Relaxed structures from a DFT study of interstitial H near the interface of amorphous Al2O3 on amorphous InGaZn4O7

They can include metastable forms and reference structures, such as a clean host or a free molecule. Learned potentials proposed many of the starting structures, and made any amorphous part.

A periodic cell (Al52Ga11HIn11O155Zn44, net moment 1 μB), relaxed in r2SCAN:
274
Lattice="11 0 0 0 11 0 0 0 25.5228" pbc="T T T"
Al 3.616 1.36 0.044
Zn 3.548 4.388 0.063
O 5.501 3.896 0.161
O 8.555 7.754 0.159
Zn 0.557 1.351 0.256
Al 10.679 4.58 0.346
Zn 2.216 6.994 0.425
Zn 5.072 8.617 0.406
Ga 6.61 0.491 0.521
Zn 10.5 7.918 0.481
O 6.984 9.723 0.58
In 7.548 5.793 0.707
O 3.193 8.869 0.789
Zn 8.596 2.288 1.439
O 2.978 5.598 1.448
O 5.991 7.186 1.424
O 3.942 1.876 1.693
O 10.401 1.546 1.834
O 6.849 1.355 2.117
O 7.733 3.959 2.076
O 10.854 4.463 2.13
O 0.873 7.604 2.083
In 7.741 8.439 2.134
In 5.68 3.189 2.308
Zn 4.453 6.502 2.409
O 8.653 6.565 2.533
Zn 1.348 5.679 2.612
Zn 2.366 8.905 2.664
Zn 10.726 10.891 2.829
O 9.544 9.34 2.965
O 1.674 10.687 3.004
Ga 3.047 0.954 3.064
Zn 0.327 2.773 3.179
O 4.862 4.867 3.352
In 8.935 4.806 3.649
Zn 10.517 7.688 3.559
O 3.796 7.905 3.63
O 6.957 9.572 3.667
O 2.159 2.434 3.802
O 4.414 10.969 3.8
Zn 6.331 0.602 3.854
O 5.471 2.481 4.416
O 1.942 5.465 4.471
Zn 5.25 8.97 4.458
Ga 8.659 10.002 4.626
O 10.191 3.352 4.712
In 3.41 3.841 4.721
O 10.294 0.151 4.805
O 0.956 8.387 4.848
Zn 5.739 5.765 4.854
O 9.953 6.32 5.025
Zn 2.622 7.284 5.101
O 7.565 5.02 5.286
Zn 1.03 10.33 5.284
O 7.676 0.429 5.362
O 6.369 7.402 5.58
Zn 4.349 0.602 5.666
In 0.366 4.816 5.779
Zn 9.452 1.589 5.9
Ga 8.147 6.863 5.925
O 8.938 8.651 5.852
O 4.67 4.667 6.12
O 2.499 0.286 6.161
In 6.472 3.254 6.188
O 5.03 9.779 6.226
In 10.791 7.962 6.614
O 1.878 3.587 6.672
O 3.303 7.711 6.849
Zn 6.652 10.792 6.916
Zn 1.546 1.663 7.01
O 5.444 1.465 7.07
O 8.229 2.477 7.137
Zn 5.395 8.146 7.25
Zn 2.945 9.626 7.346
O 0.845 9.539 7.418
O 0.603 6.181 7.451
O 10.742 1.482 7.594
O 8.741 6.854 7.752
Zn 4.707 5.117 8.001
O 6.271 4.027 8.239
Zn 2.38 6.803 8.245
O 6.773 9.596 8.427
Zn 9.726 2.872 8.521
Ga 2.008 3.833 8.535
Zn 4.251 1.18 8.57
O 5.621 6.756 8.559
Zn 0.09 10.837 8.628
Zn 7.006 2.31 8.764
Zn 7.327 5.615 8.846
O 2.6 2.124 8.937
Zn 10.274 5.718 8.94
O 3.888 10.295 8.942
In 8.37 8.488 9.145
O 3.146 5.118 9.164
O 0.43 3.999 9.434
O 8.823 4.466 9.356
O 9.561 10.113 9.697
O 5.702 1.377 9.941
O 2.397 7.709 9.893
O 8.584 2.019 10.047
Zn 5.719 10.217 10.068
O 10.461 7.125 10.272
O 1.187 10.955 10.266
Zn 5.549 7.283 10.408
O 7.552 7.074 10.451
In 2.869 9.602 10.688
Ga 8.593 0.356 10.805
In 2.153 1.69 10.998
Ga 8.446 3.66 11.081
Ga 1.101 7.243 11.074
Zn 3.484 5.108 11.206
O 4.789 8.841 11.279
O 7.208 10.337 11.336
Ga 5.424 2.463 11.375
O 6.623 3.884 11.359
Zn 0.432 4.383 11.377
Zn 10.817 9.965 11.404
O 3.735 3.189 11.623
Zn 9.014 6.916 11.736
O 3.463 0.295 11.859
O 9.628 4.912 11.857
O 4.951 6.129 11.953
O 1.721 5.751 12.077
O 1.201 8.79 12.075
O 9.787 0.384 12.2
O 0.742 2.652 12.209
O 9.405 8.587 12.712
O 8.463 2.605 12.822
Zn 6.487 5.297 12.752
Zn 4.744 7.821 12.985
Zn 7.76 9.549 12.995
O 5.641 1.588 13.113
Ga 10.188 1.95 13.139
Al 4.133 0.509 13.442
O 8.008 6.169 13.64
Zn 0.042 8.54 13.707
Zn 9.678 5.213 13.798
O 3.026 7.493 13.899
Ga 7.1 2.43 14.02
Zn 4.273 3.266 13.969
Al 2.001 6.043 14.024
Zn 1.577 2.625 14.174
O 0.217 6.606 14.249
O 6.337 8.263 14.164
O 3.221 1.635 14.349
O 6.152 4.052 14.319
O 2.687 4.394 14.268
O 0.21 1.184 14.426
O 10.427 3.615 14.447
O 4.254 9.96 14.374
O 7.224 10.587 14.59
O 1.269 9.565 14.897
Al 7.596 7.257 14.977
Al 2.896 8.875 14.962
Al 5.825 9.716 15.268
O 7.849 1.868 15.632
Al 0.406 10.956 15.579
Al 8.191 0.164 15.897
O 9.081 7.716 15.88
O 9.741 10.351 15.948
Al 5.872 4.729 16.047
O 4.342 5.666 16.035
O 1.825 5.995 16.031
Al 0.158 6.633 16.073
O 4.574 3.23 16.166
Al 10.681 3.641 16.158
Al 2.935 4.412 16.156
O 1.445 3.223 16.289
O 6.845 6.335 16.276
O 5.34 0.146 16.6
O 10.086 5.308 16.601
O 3.235 8.375 16.615
O 6.516 8.944 16.742
O 7.408 4.103 16.951
Al 9.731 8.909 16.977
O 0.915 0.542 17.083
Al 4.837 1.785 17.115
O 0.318 8.121 17.108
O 9.792 2.683 17.344
Al 7.918 2.431 17.368
Al 3.518 6.442 17.44
Al 8.482 5.407 17.488
Al 1.601 2.006 17.588
O 7.82 0.232 17.697
Al 6.419 7.462 17.817
Al 1.925 8.591 17.803
O 3.296 1.549 18.025
O 3.041 4.677 17.965
Al 6.123 10.276 18.006
O 6.184 2.307 18.182
O 5.053 6.491 18.461
O 7.799 6.646 18.58
O 2.431 7.171 18.654
O 9.418 9.464 18.651
O 2.168 9.994 18.793
O 1.008 2.993 18.934
O 9.187 4.649 19.062
O 5.96 8.811 19.068
Al 3.321 0.221 19.229
Al 10.142 3.148 19.15
Al 8.91 0.21 19.255
O 8.469 2.137 19.317
O 5.078 0.106 19.362
H 3.943 2.523 19.416
Al 2.379 4.268 19.527
Al 6.82 2.893 19.727
Al 9.959 8.533 20.04
O 6.624 4.623 20.06
O 1.042 5.378 20.09
Al 8.222 5.693 20.149
Al 5.231 5.761 20.07
O 0.688 8.449 20.142
O 10.599 0.372 20.175
O 3.618 2.984 20.203
Al 1.964 7.023 20.352
Al 1.11 10.182 20.387
O 9.38 7.01 20.483
O 7.713 10.821 20.522
O 3.579 5.479 20.621
Al 5.039 8.531 20.561
O 2.414 0.38 20.74
Al 6.05 0.282 20.933
O 5.976 2.07 21.026
O 10.465 3.087 20.975
O 3.299 8.303 20.971
O 5.869 7.045 21.157
Al 0.478 4.454 21.469
O 9.487 9.23 21.606
Al 10.736 1.472 21.684
O 5.318 9.858 21.678
Al 4.419 2.608 21.786
O 8.367 5.584 22.023
O 2.068 3.867 22.052
O 1.824 6.661 22.148
Al 9.036 7.324 22.202
Al 8.376 10.489 22.212
O 0.865 10.161 22.314
Al 2.354 0.337 22.536
O 9.211 1.136 22.501
Al 3.253 5.32 22.498
O 4.04 1.1 22.625
O 4.73 4.063 22.76
Al 2.982 8.054 22.764
O 6.8 0.342 22.92
O 1.098 1.652 22.887
O 10.716 4.897 23.002
O 7.616 7.965 22.983
O 4.218 6.807 23.133
Al 5.984 7.187 23.07
O 10.444 7.554 23.266
O 7.528 3.375 23.366
Al 8.897 4.629 23.375
Al 10.598 9.36 23.393
Al 5.049 10.508 23.392
O 3.219 9.86 23.454
Al 7.884 1.659 23.554
Al 0.809 6.39 23.688
Al 1.663 3.279 23.764
O 8.926 9.97 23.882
Al 6.018 4.212 24.007
O 2.288 5.106 24.109
O 5.731 8.845 24.106
O 6.569 5.86 24.18
O 1.949 7.874 24.243
Al 7.684 8.883 24.566
O 3.076 2.729 24.682
O 5.03 0.412 25.048
Al 2.108 9.586 25.025
O 0.42 3.169 25.095
O 0.286 9.557 25.083
O 9.05 4.706 25.151
O 7.976 1.468 25.269
O 0.316 6.162 25.432
O 2.166 0.347 25.468

A periodic cell (Al52Ga11HIn11O155Zn44, net moment 1 μB), relaxed in r2SCAN:
274
Lattice="11 0 0 0 11 0 0 0 25.5228" pbc="T T T"
Al 3.602 1.347 0.044
Zn 3.542 4.377 0.092
O 5.481 3.846 0.18
O 8.56 7.763 0.186
Zn 0.535 1.316 0.258
Al 10.647 4.571 0.376
Zn 2.207 6.966 0.421
Zn 5.074 8.632 0.402
Ga 6.622 0.49 0.532
Zn 10.496 7.89 0.522
O 6.994 9.722 0.588
In 7.546 5.805 0.697
O 3.19 8.838 0.805
O 5.989 7.196 1.433
Zn 8.604 2.278 1.454
O 2.975 5.593 1.461
O 3.94 1.846 1.704
O 10.402 1.525 1.857
O 6.861 1.346 2.136
O 7.735 3.955 2.068
O 0.871 7.579 2.099
In 7.737 8.436 2.143
O 10.834 4.454 2.159
In 5.679 3.17 2.302
Zn 4.46 6.494 2.406
O 8.654 6.559 2.545
Zn 1.345 5.662 2.619
Zn 2.366 8.875 2.673
Zn 10.723 10.867 2.832
O 9.545 9.322 2.983
O 1.676 10.661 3.031
Ga 3.051 0.931 3.067
Zn 0.329 2.751 3.189
O 4.867 4.853 3.347
In 8.936 4.789 3.641
Zn 10.508 7.663 3.559
O 3.8 7.884 3.64
O 6.962 9.557 3.687
O 2.158 2.409 3.815
O 4.421 10.943 3.797
Zn 6.339 0.581 3.856
O 5.453 2.463 4.421
O 1.944 5.444 4.473
Zn 5.244 8.962 4.458
Ga 8.669 9.986 4.642
O 10.189 3.334 4.721
In 3.419 3.825 4.712
O 10.305 0.131 4.816
Zn 5.742 5.756 4.846
O 0.966 8.368 4.84
O 9.949 6.308 5.028
Zn 2.627 7.257 5.103
Zn 1.063 10.318 5.244
O 7.564 4.998 5.277
O 7.684 0.418 5.368
O 6.379 7.386 5.58
Zn 4.363 0.603 5.653
In 0.364 4.803 5.778
Zn 9.456 1.585 5.886
Ga 8.155 6.841 5.917
O 8.941 8.64 5.88
O 4.674 4.659 6.116
O 2.515 0.275 6.15
In 6.472 3.245 6.182
O 5.022 9.765 6.232
In 10.811 7.962 6.603
O 1.889 3.58 6.661
O 3.315 7.688 6.847
Zn 6.654 10.771 6.912
Zn 1.553 1.662 6.963
O 5.459 1.451 7.062
O 8.235 2.471 7.133
Zn 5.399 8.121 7.242
Zn 2.971 9.614 7.33
O 0.609 6.177 7.441
O 0.881 9.517 7.418
O 10.756 1.484 7.57
O 8.726 6.809 7.744
Zn 4.702 5.107 7.995
O 6.264 4.012 8.24
Zn 2.384 6.79 8.241
O 6.766 9.571 8.421
Zn 9.742 2.869 8.501
Ga 2.01 3.82 8.522
Zn 4.267 1.167 8.554
O 5.612 6.742 8.567
Zn 0.11 10.839 8.58
Zn 7.027 2.303 8.746
Zn 7.318 5.598 8.835
O 2.625 2.12 8.926
Zn 10.271 5.717 8.922
O 3.9 10.282 8.946
In 8.363 8.448 9.104
O 3.146 5.097 9.166
O 8.825 4.452 9.329
O 0.424 3.995 9.403
O 9.537 10.107 9.615
O 5.727 1.367 9.915
O 2.425 7.668 9.902
O 8.602 2.012 10.06
Zn 5.697 10.182 10.055
O 10.461 7.152 10.232
O 1.197 10.946 10.227
O 7.549 7.055 10.441
Zn 5.548 7.276 10.417
Ga 8.558 0.314 10.735
In 2.871 9.581 10.681
In 2.196 1.663 10.965
Ga 8.484 3.669 11.055
Ga 1.096 7.228 11.058
Zn 3.477 5.109 11.197
O 4.773 8.809 11.309
Zn 10.791 9.912 11.265
O 7.167 10.349 11.328
Ga 5.477 2.432 11.359
O 6.675 3.849 11.386
Zn 0.422 4.36 11.354
O 3.796 3.186 11.63
Zn 9.024 6.935 11.721
O 3.51 0.29 11.836
O 9.631 4.947 11.811
O 4.956 6.102 11.957
O 1.201 8.807 12.008
O 9.759 0.311 12.132
O 0.75 2.609 12.116
O 1.689 5.727 12.056
O 9.354 8.636 12.632
Zn 6.521 5.306 12.724
O 8.613 2.704 12.916
Ga 10.252 1.832 12.996
Zn 4.665 7.762 13.01
Zn 7.707 9.56 12.994
O 5.713 1.572 13.109
Al 4.153 0.51 13.434
O 8.031 6.171 13.638
Zn 0.003 8.695 13.613
Zn 4.282 3.312 13.781
Zn 9.642 5.143 13.767
O 2.936 7.459 13.927
Ga 7.176 2.412 14.022
Al 1.86 6.009 13.993
O 0.168 6.821 14.146
Zn 1.586 2.7 14.177
O 2.832 4.504 14.248
O 6.312 8.225 14.161
O 3.259 1.695 14.284
O 6.221 4.038 14.295
O 0.188 1.28 14.409
O 10.929 3.984 14.4
O 4.196 9.943 14.362
O 7.149 10.575 14.617
O 1.231 9.666 14.826
Al 2.808 8.876 14.944
Al 7.604 7.26 14.973
Al 5.75 9.669 15.257
Al 0.35 0.029 15.548
O 8.054 1.858 15.635
O 9.06 7.893 15.825
Al 10.915 6.879 15.926
O 9.69 10.458 15.945
Al 8.071 0.134 15.968
Al 5.893 4.74 15.973
O 1.424 5.759 15.967
O 4.382 5.755 16.048
Al 0.231 4.263 16.108
Al 3.109 4.396 16.127
O 1.743 3.198 16.235
O 4.667 3.277 16.152
O 6.973 6.242 16.292
O 9.907 5.557 16.512
O 5.317 0.172 16.556
O 3.116 8.32 16.592
O 6.255 8.842 16.746
Al 4.722 1.764 17.05
O 7.426 3.973 16.999
Al 9.723 9.039 16.985
O 0.836 0.531 17.085
Al 8.644 2.648 17.123
O 10.318 3.149 17.137
O 0.302 8.238 17.055
Al 1.568 2 17.509
Al 8.408 5.442 17.477
Al 3.564 6.515 17.489
O 7.695 10.934 17.705
H 6.504 3.126 17.804
O 3.232 1.499 17.93
O 3.097 4.769 17.926
Al 6.405 7.514 17.928
Al 1.879 8.629 17.854
Al 6.037 10.265 18.002
O 5.93 2.448 18.277
O 5.029 6.59 18.521
O 7.739 6.61 18.645
O 9.043 1.871 18.707
O 2.402 7.185 18.659
O 9.464 9.432 18.683
O 2.208 10.024 18.849
O 1.177 2.952 18.95
O 9.136 4.556 19.021
Al 10.334 3.178 19.067
Al 8.948 0.157 19.18
O 5.981 8.867 19.151
O 5.073 0.185 19.334
Al 3.297 0.349 19.276
Al 2.506 4.202 19.476
Al 5.611 3.133 19.863
O 6.421 4.684 20.082
O 1.121 5.278 20.087
Al 9.979 8.475 20.061
O 3.844 3.096 20.159
Al 8.214 5.584 20.16
Al 5.186 5.946 20.162
O 0.709 8.411 20.153
O 10.651 0.26 20.278
Al 2.003 6.961 20.37
Al 1.149 10.144 20.441
O 9.393 6.931 20.474
O 7.761 10.966 20.522
Al 5.011 8.653 20.626
O 3.556 5.578 20.669
O 2.421 0.402 20.823
Al 6.083 0.38 20.9
O 10.521 3.045 20.905
O 3.284 8.328 21.012
O 5.805 2.08 21.229
O 5.839 7.18 21.244
Al 0.573 4.354 21.459
O 9.409 9.163 21.592
Al 10.722 1.448 21.669
O 5.265 10.015 21.673
Al 4.097 2.644 21.928
O 8.349 5.529 22.022
O 2.187 3.733 22.093
O 1.806 6.624 22.166
Al 9.005 7.297 22.189
Al 8.406 10.524 22.201
O 0.895 10.057 22.384
O 9.215 1.165 22.528
Al 2.295 0.299 22.629
Al 3.261 5.338 22.564
O 3.89 1.137 22.833
O 4.676 4.09 22.842
Al 2.947 8.062 22.792
O 1.025 1.623 22.938
O 6.827 0.323 22.976
O 10.762 4.789 22.982
Al 5.956 7.212 23.142
O 7.624 7.893 23.06
O 4.186 6.825 23.198
O 10.419 7.498 23.264
O 7.519 3.373 23.408
Al 8.917 4.579 23.363
Al 10.603 9.299 23.442
Al 5.038 10.557 23.412
O 3.225 9.822 23.504
Al 7.877 1.659 23.574
Al 0.787 6.355 23.695
Al 1.597 3.265 23.825
O 8.953 9.955 23.872
Al 6.006 4.197 24.031
O 2.236 5.089 24.12
O 5.732 8.872 24.102
O 6.506 5.857 24.239
O 1.904 7.853 24.258
Al 7.702 8.89 24.572
O 2.991 2.742 24.779
O 5.034 0.407 25.09
O 0.356 3.144 25.142
O 9.046 4.727 25.137
O 0.274 9.525 25.137
Al 2.099 9.556 25.052
O 7.997 1.46 25.292
O 0.299 6.139 25.448
O 2.153 0.322 25.473

A periodic cell (Al52Ga11HIn11O155Zn44, charge -1), relaxed in r2SCAN:
274
Lattice="11 0 0 0 11 0 0 0 25.5228" pbc="T T T"
Al 3.599 1.352 0.03
Zn 3.535 4.379 0.1
O 5.472 3.842 0.168
O 8.558 7.766 0.182
Zn 0.532 1.322 0.267
Al 10.641 4.573 0.373
Zn 2.187 6.981 0.44
Zn 5.068 8.633 0.408
Ga 6.613 0.491 0.533
Zn 10.485 7.888 0.549
O 6.992 9.723 0.585
In 7.535 5.797 0.704
O 3.184 8.851 0.803
O 5.978 7.199 1.425
Zn 8.596 2.275 1.462
O 2.97 5.597 1.457
O 3.932 1.844 1.688
O 10.393 1.517 1.846
O 6.852 1.345 2.133
O 7.717 3.95 2.057
O 10.832 4.452 2.15
O 0.873 7.577 2.095
In 7.733 8.43 2.149
In 5.665 3.167 2.31
Zn 4.457 6.491 2.415
O 8.632 6.543 2.524
Zn 1.343 5.649 2.631
Zn 2.367 8.879 2.687
Zn 10.722 10.866 2.836
O 9.546 9.311 2.985
O 1.676 10.666 2.998
Ga 3.049 0.934 3.064
Zn 0.322 2.747 3.189
O 4.858 4.85 3.352
In 8.926 4.782 3.636
Zn 10.525 7.667 3.572
O 3.8 7.886 3.64
O 6.967 9.559 3.691
O 2.154 2.412 3.804
O 4.425 10.938 3.78
Zn 6.349 0.577 3.855
O 5.44 2.45 4.433
O 1.932 5.451 4.484
Zn 5.237 8.977 4.457
O 10.171 3.322 4.71
In 3.403 3.828 4.735
Ga 8.676 9.985 4.653
O 10.31 0.127 4.815
Zn 5.741 5.765 4.845
O 0.981 8.384 4.836
O 9.938 6.326 5.014
Zn 2.63 7.252 5.112
O 7.559 5.001 5.274
Zn 1.07 10.333 5.26
O 7.692 0.424 5.367
Zn 4.382 0.647 5.631
O 6.385 7.399 5.574
In 0.343 4.8 5.793
Zn 9.458 1.603 5.87
Ga 8.163 6.846 5.911
O 8.942 8.657 5.915
O 2.536 0.3 6.133
O 4.685 4.668 6.121
In 6.477 3.258 6.185
O 5.018 9.786 6.232
In 10.83 7.985 6.606
O 1.912 3.59 6.657
O 3.331 7.698 6.849
Zn 1.556 1.676 6.946
Zn 6.657 10.782 6.911
O 5.475 1.461 7.073
O 8.239 2.478 7.137
Zn 5.406 8.124 7.232
Zn 3.008 9.638 7.308
O 0.617 6.2 7.449
O 0.911 9.545 7.409
O 10.762 1.494 7.563
O 8.709 6.785 7.742
Zn 4.705 5.115 7.997
Zn 2.391 6.806 8.243
O 6.264 4.014 8.258
O 6.766 9.584 8.423
Zn 4.268 1.181 8.549
Zn 9.745 2.886 8.487
Ga 2.017 3.83 8.519
O 5.613 6.753 8.571
Zn 0.116 10.852 8.571
Zn 7.03 2.297 8.74
Zn 7.319 5.601 8.829
O 2.634 2.134 8.937
Zn 10.277 5.723 8.91
O 3.908 10.296 8.952
In 8.368 8.447 9.069
O 3.151 5.106 9.175
O 8.832 4.462 9.339
O 0.433 3.999 9.41
O 9.54 10.107 9.614
O 5.727 1.373 9.921
O 2.443 7.672 9.915
O 8.613 2.016 10.065
Zn 5.703 10.192 10.053
O 10.473 7.15 10.238
O 1.198 10.953 10.227
O 7.554 7.075 10.443
Zn 5.556 7.292 10.417
Ga 8.561 0.314 10.727
In 2.875 9.594 10.678
In 2.193 1.675 10.962
Ga 8.491 3.675 11.052
Ga 1.107 7.229 11.061
Zn 3.483 5.122 11.187
Zn 10.796 9.907 11.245
O 4.777 8.823 11.319
O 7.159 10.379 11.343
Ga 5.482 2.437 11.361
O 6.686 3.848 11.407
Zn 0.425 4.369 11.351
O 3.805 3.2 11.65
Zn 9.031 6.941 11.707
O 9.633 4.952 11.822
O 3.495 0.3 11.851
O 4.96 6.11 11.96
O 1.2 8.812 12.011
O 9.758 0.294 12.135
O 0.75 2.615 12.131
O 1.693 5.731 12.072
Zn 6.525 5.315 12.725
O 9.343 8.625 12.654
O 8.623 2.71 12.932
Ga 10.252 1.817 12.984
Zn 4.662 7.768 13.007
Zn 7.707 9.569 12.99
O 5.71 1.577 13.119
Al 4.146 0.525 13.443
Zn 0.001 8.707 13.609
O 8.029 6.164 13.659
Zn 4.273 3.329 13.761
Zn 9.637 5.139 13.771
O 2.938 7.467 13.936
Ga 7.173 2.422 14.02
Al 1.859 6.017 13.996
Zn 1.579 2.715 14.178
O 0.178 6.841 14.164
O 6.305 8.226 14.171
O 3.257 1.71 14.3
O 6.216 4.046 14.302
O 2.834 4.517 14.265
O 0.17 1.306 14.426
O 10.956 4.027 14.414
O 4.193 9.956 14.37
O 7.148 10.576 14.624
O 1.231 9.685 14.826
Al 2.806 8.889 14.944
Al 7.603 7.267 14.976
Al 5.748 9.671 15.257
Al 0.347 0.043 15.55
O 8.046 1.865 15.642
O 9.05 7.904 15.837
Al 10.924 6.891 15.937
Al 8.066 0.142 15.971
Al 5.893 4.747 15.976
O 1.433 5.776 15.995
O 9.689 10.471 15.95
Al 0.241 4.284 16.125
Al 3.115 4.4 16.135
O 4.383 5.763 16.058
O 1.746 3.209 16.247
O 4.67 3.287 16.168
O 6.97 6.254 16.305
O 9.914 5.576 16.533
O 5.317 0.18 16.563
O 3.113 8.335 16.595
O 6.243 8.849 16.752
O 7.428 3.984 17.002
Al 9.719 9.051 16.986
O 0.836 0.541 17.089
Al 4.722 1.771 17.053
Al 8.645 2.659 17.121
O 10.318 3.164 17.14
O 0.3 8.256 17.058
Al 1.571 2.007 17.515
Al 8.406 5.453 17.483
Al 3.555 6.521 17.491
O 7.693 10.935 17.708
H 6.505 3.13 17.807
O 3.233 1.503 17.937
O 3.101 4.774 17.937
Al 6.4 7.518 17.926
Al 1.878 8.643 17.855
Al 6.033 10.271 18.006
O 5.935 2.449 18.281
O 5.02 6.604 18.526
O 9.044 1.875 18.701
O 7.732 6.616 18.654
O 2.394 7.194 18.658
O 9.463 9.438 18.684
O 2.204 10.034 18.854
O 1.175 2.956 18.956
O 9.129 4.559 19.026
Al 10.331 3.184 19.067
Al 8.945 0.162 19.18
O 5.984 8.872 19.155
O 5.071 0.19 19.342
Al 3.296 0.356 19.286
Al 2.505 4.209 19.486
Al 5.607 3.135 19.864
O 6.414 4.687 20.079
O 1.114 5.287 20.082
Al 9.976 8.475 20.057
O 3.841 3.094 20.159
Al 8.211 5.589 20.164
Al 5.18 5.95 20.162
O 0.705 8.421 20.157
O 10.647 0.268 20.279
Al 1.997 6.969 20.369
Al 1.142 10.152 20.448
O 9.403 6.926 20.473
O 7.759 10.978 20.52
Al 5.01 8.654 20.625
O 3.549 5.577 20.665
O 2.417 0.404 20.831
Al 6.083 0.383 20.912
O 10.513 3.053 20.903
O 3.283 8.328 21.009
O 5.804 2.086 21.231
O 5.836 7.181 21.243
Al 0.563 4.366 21.457
O 9.389 9.162 21.576
Al 10.717 1.456 21.669
O 5.263 10.014 21.673
Al 4.096 2.645 21.929
O 8.338 5.54 22.019
O 2.177 3.742 22.083
O 1.802 6.63 22.163
Al 9.002 7.308 22.185
Al 8.407 10.528 22.198
O 0.881 10.066 22.391
O 9.211 1.171 22.526
Al 2.287 0.305 22.642
Al 3.254 5.34 22.563
O 3.888 1.138 22.83
O 4.671 4.095 22.833
Al 2.945 8.062 22.792
O 1.022 1.634 22.928
O 6.824 0.326 22.963
O 10.75 4.802 22.973
Al 5.953 7.213 23.143
O 7.619 7.899 23.059
O 4.183 6.825 23.191
O 10.418 7.508 23.255
O 7.512 3.377 23.397
Al 8.906 4.588 23.362
Al 5.033 10.549 23.413
Al 10.604 9.302 23.462
O 3.222 9.818 23.494
Al 7.87 1.664 23.573
Al 0.783 6.361 23.697
Al 1.593 3.273 23.822
O 8.952 9.957 23.866
Al 5.998 4.199 24.027
O 2.227 5.091 24.112
O 5.725 8.871 24.1
O 6.505 5.857 24.23
O 1.902 7.854 24.257
Al 7.701 8.892 24.575
O 2.993 2.751 24.763
O 5.03 0.406 25.08
O 0.353 3.15 25.132
O 9.04 4.729 25.13
O 0.272 9.521 25.147
Al 2.095 9.558 25.052
O 7.984 1.462 25.287
O 2.146 0.333 25.42
O 0.289 6.143 25.441
